Computed properties of FrAuI2Cl (I4/mmm)

The starting structure is a guess, made by putting other elements into another crystal's structure, with its cell estimated from like compounds, by learned potentials and a fit to DFT's volumes.

How was it computed?
We optimised the atoms and lattice with plane-wave HSE06, keeping the symmetry. We then ran r2SCAN+D4 on the result. For comparison we relaxed it with r2SCAN and the machine-learned potential PET-MAD-S 1.6.

Computing times, on virtual CPUs of a shared Intel Xeon server
Method | k-points | One run
HSE06 | 5×5×5 | 2.1 min on 12 CPUs
r2SCAN | 5×5×5 | 3.5 min on 2 CPUs
r2SCAN+D4 | 5×5×5 | 2.6 min on 1 CPU
HISS | 3×3×3 | 85 s on 4 CPUs
PET-MAD-S 1.6 | n/a | under 1 s on 1 CPU
One run is the wall time to compute the 10-atom cell from scratch, at fixed geometry with those k-points, plus any analysis of its bands, orbitals and charges, which differs between methods.

Spin-orbit coupling is left out of the properties listed below, though the crystal holds I. The formation energy's elemental references include the I2 molecule.

What does the calculation predict?
Property | HSE06 | r2SCAN | PET-MAD-S 1.6 | r2SCAN+D4
Band gap (eV) | 1.35 | 0.77 | n/a | 1.00
Formation energy (eV/atom) | −0.942 | −1.061 | −1.078 | n/a
Volume per atom (Å³) | 41.55 | 39.67 | 36.91 | n/a
Harmonic-mean electron mass (m_e) | n/a | 0.205 | n/a | 0.273
Harmonic-mean hole mass (m_e) | n/a | 0.21 | n/a | 0.27
Highest TO phonon at Γ (cm⁻¹) | n/a | n/a | 317 | n/a

In HSE06 the gap is nearly direct.

What is known of its stability?
At 0 K, PBEsol in a DFT program finds a vibration that is very soft or unstable.

Where are the atoms?
The crystal is tetragonal, I4/mmm (No. 139), with a = 8.388 Å, c = 11.811 Å. Its sites are Cl 4e (0, 0, 0.3055); I 8h (0.224, 0.224, 0); Au 2a (0, 0, 0), 2b (0, 0, 1/2); Fr 4d (0, 1/2, 1/4).